Relaxed structures from a DFT study of these cases:
- PH3 adsorbed on Si(110), with one H on each top Si atom
- the reaction PH3 → PH2* + H* (opening one of the surface's Si-Si bonds) on Si(110), with one H on each top Si atom
- the reaction Si-H* + PH3 → Si-PH2* + H2 on Si(110), with one H on each top Si atom

They can include metastable forms and reference structures, such as a clean host or a free molecule. Learned potentials proposed many of the starting structures, and made any amorphous part.

A slab (H27PSi60), relaxed in r2SCAN+rVV10 with the first 24 atoms held:
88
Lattice="11.531 0 0 0 10.8715 0 0 0 27.5" pbc="T T F"
H 0 0.874 6
H 3.844 0.874 6
H 7.687 0.874 6
H 1.922 3.203 6
H 5.766 3.203 6
H 9.609 3.203 6
H 0 6.31 6
H 3.844 6.31 6
H 7.687 6.31 6
H 1.922 8.639 6
H 5.766 8.639 6
H 9.609 8.639 6
Si 0 0 7.214
Si 3.844 0 7.214
Si 7.687 0 7.214
Si 1.922 4.077 7.214
Si 5.766 4.077 7.214
Si 9.609 4.077 7.214
Si 0 5.436 7.214
Si 3.844 5.436 7.214
Si 7.687 5.436 7.214
Si 1.922 9.513 7.214
Si 5.766 9.513 7.214
Si 9.609 9.513 7.214
Si 0 1.36 9.128
Si 3.844 1.36 9.128
Si 7.687 1.36 9.129
Si 1.922 2.718 9.129
Si 5.765 2.718 9.129
Si 9.609 2.718 9.129
Si 0 6.795 9.128
Si 3.843 6.795 9.129
Si 7.687 6.795 9.129
Si 1.922 8.153 9.128
Si 5.766 8.153 9.129
Si 9.609 8.153 9.127
Si 0 0 11.046
Si 3.844 0.001 11.048
Si 7.687 0.001 11.048
Si 1.921 4.076 11.049
Si 5.765 4.078 11.048
Si 9.61 4.076 11.049
Si 0 5.436 11.048
Si 3.842 5.436 11.049
Si 7.688 5.435 11.049
Si 1.922 9.514 11.046
Si 5.765 9.513 11.048
Si 9.61 9.514 11.044
Si 0 1.349 12.972
Si 3.844 1.359 12.969
Si 7.687 1.36 12.968
Si 1.919 2.715 12.969
Si 5.765 2.719 12.968
Si 9.612 2.715 12.969
Si 0 6.798 12.966
Si 3.842 6.798 12.968
Si 7.688 6.796 12.968
Si 1.921 8.159 12.969
Si 5.765 8.154 12.968
Si 9.61 8.157 12.963
Si 1.921 4.085 14.878
Si 5.766 4.087 14.878
Si 9.61 4.085 14.879
Si -0.001 5.429 14.875
Si 3.843 5.428 14.878
Si 7.689 5.429 14.878
Si 1.923 9.521 14.885
Si 5.765 9.522 14.879
Si 9.607 9.522 14.875
Si 0 10.863 14.894
Si 3.843 10.864 14.88
Si 7.686 10.864 14.879
H 3.846 0.868 16.093
H 7.689 0.866 16.094
H 11.527 0.89 16.086
H 1.919 3.214 16.094
H 5.766 3.214 16.092
H 9.611 3.214 16.094
H -0.001 6.305 16.087
H 3.842 6.3 16.092
H 7.69 6.301 16.093
H 1.94 8.631 16.086
H 5.767 8.647 16.092
H 9.583 8.622 16.07
H 11.318 7.834 18.116
P 11.201 9.186 18.53
H 9.829 9.045 18.865
H 0.104 8.906 19.852

A slab (H27PSi60), relaxed in r2SCAN+rVV10 with the first 24 atoms held:
88
Lattice="11.531 0 0 0 10.8715 0 0 0 27.5" pbc="T T F"
H 0 0.874 6
H 3.844 0.874 6
H 7.687 0.874 6
H 1.922 3.203 6
H 5.766 3.203 6
H 9.609 3.203 6
H 0 6.31 6
H 3.844 6.31 6
H 7.687 6.31 6
H 1.922 8.639 6
H 5.766 8.639 6
H 9.609 8.639 6
Si 0 0 7.214
Si 3.844 0 7.214
Si 7.687 0 7.214
Si 1.922 4.077 7.214
Si 5.766 4.077 7.214
Si 9.609 4.077 7.214
Si 0 5.436 7.214
Si 3.844 5.436 7.214
Si 7.687 5.436 7.214
Si 1.922 9.513 7.214
Si 5.766 9.513 7.214
Si 9.609 9.513 7.214
Si 0 1.359 9.128
Si 3.844 1.36 9.128
Si 7.687 1.359 9.13
Si 1.922 2.718 9.128
Si 5.766 2.718 9.129
Si 9.609 2.718 9.129
Si 0 6.795 9.129
Si 3.844 6.795 9.129
Si 7.687 6.795 9.128
Si 1.922 8.154 9.129
Si 5.765 8.154 9.128
Si 9.609 8.154 9.128
Si 0 0.001 11.048
Si 3.844 0.001 11.048
Si 1.922 4.077 11.047
Si 5.767 4.075 11.049
Si 9.608 4.075 11.049
Si -0.001 5.435 11.048
Si 3.844 5.434 11.048
Si 7.687 5.435 11.046
Si 1.922 9.514 11.048
Si 5.765 9.514 11.045
Si 9.609 9.515 11.045
Si 7.687 0.001 11.05
Si 0 1.36 12.968
Si 3.843 1.36 12.968
Si 7.688 1.35 12.979
Si 1.922 2.719 12.967
Si 5.768 2.716 12.971
Si 9.607 2.716 12.971
Si -0.001 6.795 12.966
Si 3.844 6.796 12.966
Si 7.688 6.798 12.962
Si 1.922 8.154 12.967
Si 5.765 8.156 12.963
Si 9.61 8.156 12.963
Si 1.922 4.088 14.878
Si 5.766 4.087 14.879
Si 9.609 4.087 14.879
Si -0.001 5.43 14.878
Si 3.844 5.43 14.877
Si 7.687 5.431 14.872
Si 1.922 9.522 14.877
Si 5.762 9.516 14.877
Si 9.613 9.515 14.877
Si 0 10.863 14.877
Si 3.844 10.863 14.877
Si 7.688 10.852 14.894
H -0.001 0.864 16.091
H 3.845 0.864 16.091
H 7.688 0.859 16.103
H 1.922 3.214 16.092
H 5.769 3.218 16.095
H 9.605 3.218 16.095
H 3.846 6.303 16.091
H 7.687 6.312 16.081
H 11.53 6.303 16.091
H 1.921 8.648 16.09
H 5.741 8.627 16.077
H 9.634 8.626 16.077
H 8.695 7.273 18.5
H 6.64 7.354 18.454
P 7.701 8.276 18.648
H 7.664 8.137 20.061

A slab (H27PSi60), relaxed in r2SCAN+rVV10 with the first 24 atoms held:
88
Lattice="11.531 0 0 0 10.8715 0 0 0 27.5" pbc="T T F"
H 0 0.874 6
H 3.844 0.874 6
H 7.687 0.874 6
H 1.922 3.203 6
H 5.766 3.203 6
H 9.609 3.203 6
H 0 6.31 6
H 3.844 6.31 6
H 7.687 6.31 6
H 1.922 8.639 6
H 5.766 8.639 6
H 9.609 8.639 6
Si 0 0 7.214
Si 3.844 0 7.214
Si 7.687 0 7.214
Si 1.922 4.077 7.214
Si 5.766 4.077 7.214
Si 9.609 4.077 7.214
Si 0 5.436 7.214
Si 3.844 5.436 7.214
Si 7.687 5.436 7.214
Si 1.922 9.513 7.214
Si 5.766 9.513 7.214
Si 9.609 9.513 7.214
Si 0 1.359 9.129
Si 3.844 1.359 9.128
Si 7.687 1.358 9.129
Si 1.922 2.717 9.128
Si 5.766 2.717 9.128
Si 9.609 2.717 9.129
Si 0 6.796 9.128
Si 3.844 6.796 9.128
Si 7.687 6.796 9.129
Si 1.922 8.154 9.129
Si 5.766 8.154 9.129
Si 9.609 8.155 9.129
Si 0.001 0 11.049
Si 3.844 0 11.048
Si 7.687 0 11.049
Si 1.922 4.078 11.046
Si 5.765 4.078 11.045
Si 9.609 4.077 11.048
Si 0 5.436 11.048
Si 3.843 5.436 11.045
Si 7.687 5.436 11.048
Si 1.923 9.512 11.049
Si 5.765 9.512 11.05
Si 9.61 9.514 11.049
Si 0.001 1.361 12.969
Si 3.844 1.363 12.966
Si 7.686 1.361 12.968
Si 1.922 2.723 12.967
Si 5.765 2.723 12.966
Si 9.609 2.719 12.968
Si 0 6.796 12.968
Si 3.844 6.784 12.971
Si 7.687 6.796 12.968
Si 1.925 8.15 12.969
Si 5.762 8.15 12.969
Si 9.609 8.155 12.968
Si 1.919 4.087 14.883
Si 5.768 4.087 14.881
Si 9.609 4.086 14.879
Si 3.844 5.427 14.895
Si 7.689 5.43 14.879
Si 11.53 5.43 14.879
Si 1.922 9.52 14.877
Si 5.766 9.52 14.878
Si 9.609 9.523 14.878
Si 0.001 10.864 14.878
Si 3.844 10.862 14.873
Si 7.686 10.864 14.878
H 0.003 0.864 16.093
H 3.844 0.866 16.086
H 7.685 0.865 16.093
H 1.895 3.194 16.082
H 5.794 3.192 16.08
H 9.609 3.212 16.092
H 3.845 6.33 16.083
H 7.689 6.304 16.093
H 11.528 6.305 16.092
H 1.924 8.65 16.093
H 5.764 8.649 16.094
H 9.609 8.65 16.092
H 3.875 2.408 17.983
P 3.943 3.726 18.502
H 5.097 3.444 19.28
H 3.055 3.436 19.572

A slab (H27PSi60), relaxed in r2SCAN+rVV10 with the first 24 atoms held:
88
Lattice="11.531 0 0 0 10.8715 0 0 0 27.5" pbc="T T F"
H 0 0.874 6
H 3.844 0.874 6
H 7.687 0.874 6
H 1.922 3.203 6
H 5.766 3.203 6
H 9.609 3.203 6
H 0 6.31 6
H 3.844 6.31 6
H 7.687 6.31 6
H 1.922 8.639 6
H 5.766 8.639 6
H 9.609 8.639 6
Si 0 0 7.214
Si 3.844 0 7.214
Si 7.687 0 7.214
Si 1.922 4.077 7.214
Si 5.766 4.077 7.214
Si 9.609 4.077 7.214
Si 0 5.436 7.214
Si 3.844 5.436 7.214
Si 7.687 5.436 7.214
Si 1.922 9.513 7.214
Si 5.766 9.513 7.214
Si 9.609 9.513 7.214
Si 0 1.359 9.128
Si 3.844 1.359 9.128
Si 7.687 1.359 9.13
Si 1.922 2.718 9.128
Si 5.765 2.718 9.129
Si 9.609 2.718 9.129
Si 0 6.795 9.129
Si 3.844 6.795 9.129
Si 7.687 6.795 9.128
Si 1.922 8.154 9.129
Si 5.765 8.154 9.128
Si 9.609 8.153 9.127
Si 0 0.001 11.048
Si 3.843 0.001 11.048
Si 7.687 0.001 11.05
Si 1.922 4.077 11.047
Si 5.766 4.075 11.049
Si 9.609 4.075 11.049
Si 0 5.435 11.048
Si 3.844 5.435 11.048
Si 7.687 5.435 11.047
Si 1.922 9.513 11.048
Si 5.765 9.514 11.046
Si 9.609 9.515 11.043
Si 0 1.36 12.969
Si 3.843 1.361 12.968
Si 7.688 1.354 12.976
Si 1.921 2.72 12.968
Si 5.767 2.717 12.97
Si 9.608 2.717 12.971
Si 0 6.795 12.966
Si 3.843 6.795 12.967
Si 7.688 6.795 12.965
Si 1.922 8.155 12.967
Si 5.765 8.153 12.963
Si 9.61 8.154 12.958
Si 1.921 4.088 14.879
Si 5.766 4.087 14.879
Si 9.608 4.088 14.881
Si 3.844 5.429 14.879
Si 7.687 5.431 14.877
Si 11.53 5.43 14.879
Si 1.922 9.521 14.879
Si 5.762 9.518 14.875
Si 9.615 9.517 14.869
Si 0.001 10.864 14.879
Si 3.843 10.864 14.877
Si 7.689 10.854 14.888
H 3.846 0.864 16.091
H 7.69 0.854 16.103
H 11.527 0.864 16.094
H 1.921 3.213 16.092
H 5.768 3.215 16.094
H 9.607 3.216 16.095
H 3.847 6.303 16.092
H 7.685 6.309 16.088
H 11.529 6.306 16.092
H 1.922 8.647 16.092
H 5.746 8.634 16.081
H 9.635 8.621 16.064
H 7.475 8.572 17.84
H 9.043 7.336 18.327
P 8.549 8.591 18.768
H 7.767 8.008 19.799

A slab (H27PSi60), relaxed in r2SCAN+rVV10 with the first 24 atoms held:
88
Lattice="11.531 0 0 0 10.8715 0 0 0 27.5" pbc="T T F"
H 0 0.874 6
H 3.844 0.874 6
H 7.687 0.874 6
H 1.922 3.203 6
H 5.766 3.203 6
H 9.609 3.203 6
H 0 6.31 6
H 3.844 6.31 6
H 7.687 6.31 6
H 1.922 8.639 6
H 5.766 8.639 6
H 9.609 8.639 6
Si 0 0 7.214
Si 3.844 0 7.214
Si 7.687 0 7.214
Si 1.922 4.077 7.214
Si 5.766 4.077 7.214
Si 9.609 4.077 7.214
Si 0 5.436 7.214
Si 3.844 5.436 7.214
Si 7.687 5.436 7.214
Si 1.922 9.513 7.214
Si 5.766 9.513 7.214
Si 9.609 9.513 7.214
Si 0 1.36 9.128
Si 3.844 1.36 9.128
Si 7.687 1.36 9.129
Si 1.922 2.718 9.129
Si 5.766 2.719 9.129
Si 9.609 2.718 9.129
Si 0 6.795 9.128
Si 3.844 6.795 9.129
Si 7.687 6.795 9.129
Si 1.922 8.153 9.127
Si 5.766 8.154 9.129
Si 9.609 8.153 9.128
Si 0 0 11.046
Si 3.844 0.001 11.047
Si 7.687 0.001 11.048
Si 1.921 4.076 11.049
Si 5.766 4.078 11.048
Si 9.61 4.075 11.049
Si 0 5.436 11.048
Si 3.843 5.435 11.048
Si 7.688 5.436 11.049
Si 1.922 9.514 11.043
Si 5.766 9.514 11.048
Si 9.609 9.514 11.046
Si 0 1.348 12.972
Si 3.843 1.36 12.967
Si 7.688 1.359 12.969
Si 1.918 2.715 12.969
Si 5.766 2.719 12.968
Si 9.612 2.714 12.969
Si 3.843 6.797 12.967
Si 7.689 6.797 12.967
Si 11.53 6.798 12.965
Si 1.921 8.157 12.962
Si 5.766 8.154 12.967
Si 9.609 8.159 12.967
Si 1.92 4.086 14.877
Si 5.765 4.087 14.877
Si 9.61 4.085 14.878
Si -0.001 5.43 14.875
Si 3.842 5.429 14.877
Si 7.688 5.428 14.877
Si 1.924 9.521 14.874
Si 5.766 9.522 14.878
Si 9.607 9.518 14.885
Si -0.001 10.86 14.893
Si 3.845 10.864 14.877
Si 7.688 10.864 14.88
H 0.004 0.887 16.085
H 3.842 0.865 16.092
H 7.685 0.867 16.092
H 1.919 3.216 16.093
H 5.764 3.214 16.091
H 9.611 3.215 16.093
H -0.001 6.306 16.088
H 3.841 6.301 16.092
H 7.689 6.3 16.092
H 1.95 8.622 16.069
H 5.764 8.648 16.091
H 9.59 8.627 16.084
H 0.503 7.819 18.282
P 0.342 9.208 18.521
H 1.714 9.393 18.832
H 11.508 9.016 19.88

A slab (H27PSi60), relaxed in r2SCAN+rVV10 with the first 24 atoms held:
88
Lattice="11.531 0 0 0 10.8715 0 0 0 27.5" pbc="T T F"
H 0 0.874 6
H 3.844 0.874 6
H 7.687 0.874 6
H 1.922 3.203 6
H 5.766 3.203 6
H 9.609 3.203 6
H 0 6.31 6
H 3.844 6.31 6
H 7.687 6.31 6
H 1.922 8.639 6
H 5.766 8.639 6
H 9.609 8.639 6
Si 0 0 7.214
Si 3.844 0 7.214
Si 7.687 0 7.214
Si 1.922 4.077 7.214
Si 5.766 4.077 7.214
Si 9.609 4.077 7.214
Si 0 5.436 7.214
Si 3.844 5.436 7.214
Si 7.687 5.436 7.214
Si 1.922 9.513 7.214
Si 5.766 9.513 7.214
Si 9.609 9.513 7.214
Si 0 1.359 9.129
Si 3.843 1.359 9.128
Si 7.687 1.359 9.129
Si 1.922 2.718 9.128
Si 5.765 2.717 9.128
Si 9.609 2.717 9.129
Si 0 6.795 9.128
Si 3.843 6.795 9.129
Si 7.687 6.795 9.127
Si 1.922 8.154 9.129
Si 5.766 8.154 9.129
Si 9.609 8.154 9.128
Si 0 0.002 11.05
Si 3.843 0 11.047
Si 7.688 0.001 11.049
Si 1.922 4.076 11.049
Si 5.765 4.075 11.047
Si 9.609 4.076 11.049
Si 0 5.435 11.046
Si 3.843 5.435 11.048
Si 7.687 5.434 11.043
Si 1.921 9.514 11.048
Si 5.765 9.514 11.048
Si 9.61 9.514 11.046
Si 3.843 1.357 12.969
Si 7.689 1.359 12.97
Si 11.53 1.359 12.973
Si 1.922 2.718 12.97
Si 5.765 2.715 12.966
Si 9.609 2.722 12.975
Si 0 6.795 12.963
Si 3.843 6.794 12.968
Si 7.686 6.795 12.958
Si 1.922 8.154 12.968
Si 5.765 8.154 12.966
Si 9.609 8.153 12.963
Si 1.922 4.088 14.88
Si 5.765 4.083 14.875
Si 9.609 4.097 14.885
Si 0.003 5.435 14.877
Si 3.846 5.427 14.879
Si 7.681 5.432 14.869
Si 1.921 9.517 14.881
Si 5.766 9.518 14.878
Si 9.609 9.515 14.875
Si 3.843 10.86 14.88
Si 7.688 10.86 14.879
Si 11.529 10.859 14.881
H 3.844 0.863 16.092
H 7.69 0.86 16.094
H 11.525 0.86 16.096
H 1.919 3.215 16.094
H 5.77 3.21 16.089
H 9.606 3.227 16.102
H 0.014 6.32 16.082
H 3.856 6.3 16.094
H 7.662 6.318 16.072
H 1.919 8.643 16.094
H 5.769 8.643 16.091
H 9.608 8.634 16.084
H 9.397 5.632 18.004
H 8.279 7.297 18.463
P 9.586 6.825 18.752
H 9.175 6.212 19.964

A slab (H27PSi60), relaxed in r2SCAN+rVV10 with the first 24 atoms held:
88
Lattice="11.531 0 0 0 10.8715 0 0 0 27.5" pbc="T T F"
H 0 0.874 6
H 3.844 0.874 6
H 7.687 0.874 6
H 1.922 3.203 6
H 5.766 3.203 6
H 9.609 3.203 6
H 0 6.31 6
H 3.844 6.31 6
H 7.687 6.31 6
H 1.922 8.639 6
H 5.766 8.639 6
H 9.609 8.639 6
Si 0 0 7.214
Si 3.844 0 7.214
Si 7.687 0 7.214
Si 1.922 4.077 7.214
Si 5.766 4.077 7.214
Si 9.609 4.077 7.214
Si 0 5.436 7.214
Si 3.844 5.436 7.214
Si 7.687 5.436 7.214
Si 1.922 9.513 7.214
Si 5.766 9.513 7.214
Si 9.609 9.513 7.214
Si 0 1.362 9.128
Si 3.841 1.357 9.128
Si 7.69 1.357 9.128
Si 1.923 2.72 9.13
Si 5.766 2.71 9.115
Si 9.608 2.719 9.129
Si 0 6.793 9.13
Si 3.843 6.796 9.133
Si 7.688 6.796 9.134
Si 1.919 8.155 9.129
Si 5.766 8.152 9.127
Si 9.612 8.155 9.13
Si 1.926 4.08 11.049
Si 5.765 4.077 11.019
Si 9.605 4.08 11.048
Si 1.912 9.512 11.05
Si 5.766 9.512 11.042
Si 3.84 10.863 11.044
Si 7.692 10.862 11.042
Si 0 0.014 11.053
Si -0.001 5.432 11.05
Si 3.847 5.436 11.056
Si 7.684 5.436 11.057
Si 9.619 9.511 11.051
Si 5.766 2.676 12.894
Si 3.837 1.341 12.968
Si 7.696 1.341 12.964
Si 0 1.392 12.967
Si 1.94 2.729 12.972
Si 9.591 2.729 12.971
Si 3.854 6.798 12.976
Si 7.676 6.796 12.979
Si 11.53 6.775 12.979
Si 1.916 8.142 12.963
Si 9.612 8.144 12.967
Si 5.765 8.167 12.966
H 5.769 3.578 14.087
Si -0.001 0.015 14.859
Si 1.968 4.08 14.893
Si 9.569 4.078 14.895
Si 0.002 5.386 14.884
Si 1.9 9.52 14.865
Si 5.766 9.521 14.887
Si 9.626 9.526 14.868
Si 3.829 10.844 14.88
Si 7.698 10.852 14.881
Si 3.732 5.644 15.026
Si 7.809 5.648 15.031
H 3.166 6.683 15.945
H 8.381 6.687 15.945
H 3.791 0.839 16.095
H 0.002 0.87 16.085
H 7.727 0.856 16.091
H 5.597 2.367 16.108
H 1.959 3.194 16.098
H 9.576 3.191 16.098
Si 5.77 5.144 16.127
H 0.002 6.265 16.094
H 5.767 8.629 16.087
H 1.863 8.682 16.099
H 9.664 8.688 16.103
P 5.907 3.172 17.232
H 5.772 6.134 17.247
H 4.556 3.214 17.675

A slab (H25PSi60), relaxed in r2SCAN+rVV10 with the first 24 atoms held:
86
Lattice="11.531 0 0 0 10.8715 0 0 0 27.5" pbc="T T F"
H 0 0.874 6
H 3.844 0.874 6
H 7.687 0.874 6
H 1.922 3.203 6
H 5.766 3.203 6
H 9.609 3.203 6
H 0 6.31 6
H 3.844 6.31 6
H 7.687 6.31 6
H 1.922 8.639 6
H 5.766 8.639 6
H 9.609 8.639 6
Si 0 0 7.214
Si 3.844 0 7.214
Si 7.687 0 7.214
Si 1.922 4.077 7.214
Si 5.766 4.077 7.214
Si 9.609 4.077 7.214
Si 0 5.436 7.214
Si 3.844 5.436 7.214
Si 7.687 5.436 7.214
Si 1.922 9.513 7.214
Si 5.766 9.513 7.214
Si 9.609 9.513 7.214
Si 3.845 1.359 9.127
Si 7.691 1.356 9.128
Si 11.528 1.359 9.127
Si 1.921 2.719 9.127
Si 5.768 2.717 9.127
Si 9.61 2.719 9.129
Si -0.001 6.795 9.129
Si 3.842 6.798 9.125
Si 7.688 6.796 9.129
Si 1.92 8.152 9.126
Si 5.768 8.152 9.126
Si 9.61 8.156 9.137
Si 1.926 4.086 11.041
Si 5.764 4.085 11.041
Si 9.609 4.085 11.044
Si 3.845 5.445 11.045
Si 1.918 9.506 11.046
Si 5.768 9.506 11.046
Si 3.843 10.858 11.038
Si 7.692 10.865 11.044
Si 11.529 10.867 11.045
Si 0 5.441 11.052
Si 7.688 5.444 11.051
Si 9.611 9.501 11.073
Si 0.004 1.377 12.945
Si 7.683 1.367 12.946
Si 1.934 2.715 12.948
Si 5.755 2.708 12.942
Si 3.845 1.344 12.953
Si 9.606 2.725 12.96
Si 0.003 6.788 12.986
Si 3.845 6.796 12.971
Si 7.687 6.793 12.982
Si 1.922 8.152 12.972
Si 5.768 8.155 12.973
Si 9.615 8.151 13.019
Si 0.008 0.029 14.856
Si 7.689 0.019 14.862
Si 1.932 4.058 14.867
Si 5.747 4.052 14.86
Si 9.603 4.075 14.885
Si 0.012 5.394 14.88
Si 3.842 5.414 14.873
Si 7.662 5.391 14.87
Si 1.917 9.532 14.872
Si 5.776 9.533 14.878
Si 9.618 9.562 14.918
Si 3.846 10.866 14.875
H 0.019 0.897 16.075
H 3.84 0.877 16.082
H 7.68 0.891 16.075
H 1.941 3.179 16.077
H 5.747 3.177 16.072
H 9.601 3.19 16.09
H 0.051 6.244 16.106
H 7.596 6.236 16.099
H 3.847 6.277 16.095
H 1.914 8.664 16.09
H 5.791 8.662 16.094
H 9.17 7.433 16.751
H 11.038 8.294 16.956
P 9.687 8.722 17.032

A slab (H25PSi60), relaxed in r2SCAN+rVV10 with the first 24 atoms held:
86
Lattice="11.531 0 0 0 10.8715 0 0 0 27.5" pbc="T T F"
H 0 0.874 6
H 3.844 0.874 6
H 7.687 0.874 6
H 1.922 3.203 6
H 5.766 3.203 6
H 9.609 3.203 6
H 0 6.31 6
H 3.844 6.31 6
H 7.687 6.31 6
H 1.922 8.639 6
H 5.766 8.639 6
H 9.609 8.639 6
Si 0 0 7.214
Si 3.844 0 7.214
Si 7.687 0 7.214
Si 1.922 4.077 7.214
Si 5.766 4.077 7.214
Si 9.609 4.077 7.214
Si 0 5.436 7.214
Si 3.844 5.436 7.214
Si 7.687 5.436 7.214
Si 1.922 9.513 7.214
Si 5.766 9.513 7.214
Si 9.609 9.513 7.214
Si 3.844 1.359 9.128
Si 7.689 1.357 9.129
Si 11.529 1.358 9.128
Si 1.921 2.718 9.128
Si 5.767 2.717 9.128
Si 9.609 2.718 9.129
Si 3.845 6.799 9.125
Si 7.688 6.796 9.129
Si 11.53 6.796 9.128
Si 1.92 8.153 9.127
Si 5.767 8.154 9.127
Si 9.609 8.156 9.137
Si 1.925 4.086 11.04
Si 5.765 4.082 11.043
Si 9.608 4.082 11.045
Si -0.001 5.44 11.049
Si 3.845 5.443 11.044
Si 1.919 9.509 11.046
Si 5.766 9.509 11.048
Si 3.842 10.863 11.042
Si 7.689 10.867 11.046
Si 11.529 10.869 11.046
Si 7.688 5.442 11.051
Si 9.609 9.506 11.07
Si 0.007 1.377 12.947
Si 3.842 1.35 12.957
Si 7.686 1.366 12.953
Si 1.931 2.722 12.951
Si 5.758 2.711 12.951
Si 9.609 2.723 12.962
Si -0.001 6.791 12.976
Si 3.842 6.795 12.969
Si 7.684 6.789 12.983
Si 9.608 8.149 13.008
Si 1.919 8.153 12.97
Si 5.766 8.153 12.971
Si 0.005 0.023 14.856
Si 7.688 0.005 14.862
Si 1.926 4.07 14.87
Si 5.751 4.059 14.865
Si 9.602 4.078 14.882
Si 0.003 5.406 14.874
Si 3.842 5.418 14.874
Si 7.666 5.401 14.881
Si 1.916 9.531 14.873
Si 5.77 9.525 14.878
Si 9.622 9.553 14.906
Si 3.844 10.865 14.876
H 0.004 0.886 16.077
H 3.841 0.873 16.085
H 7.691 0.874 16.08
H 1.929 3.191 16.079
H 5.744 3.182 16.076
H 9.608 3.195 16.088
H 0.028 6.269 16.093
H 3.848 6.286 16.092
H 7.631 6.256 16.102
H 1.908 8.661 16.09
H 5.778 8.655 16.094
P 9.549 8.466 16.913
H 10.961 8.401 17.065
H 9.456 9.703 17.612
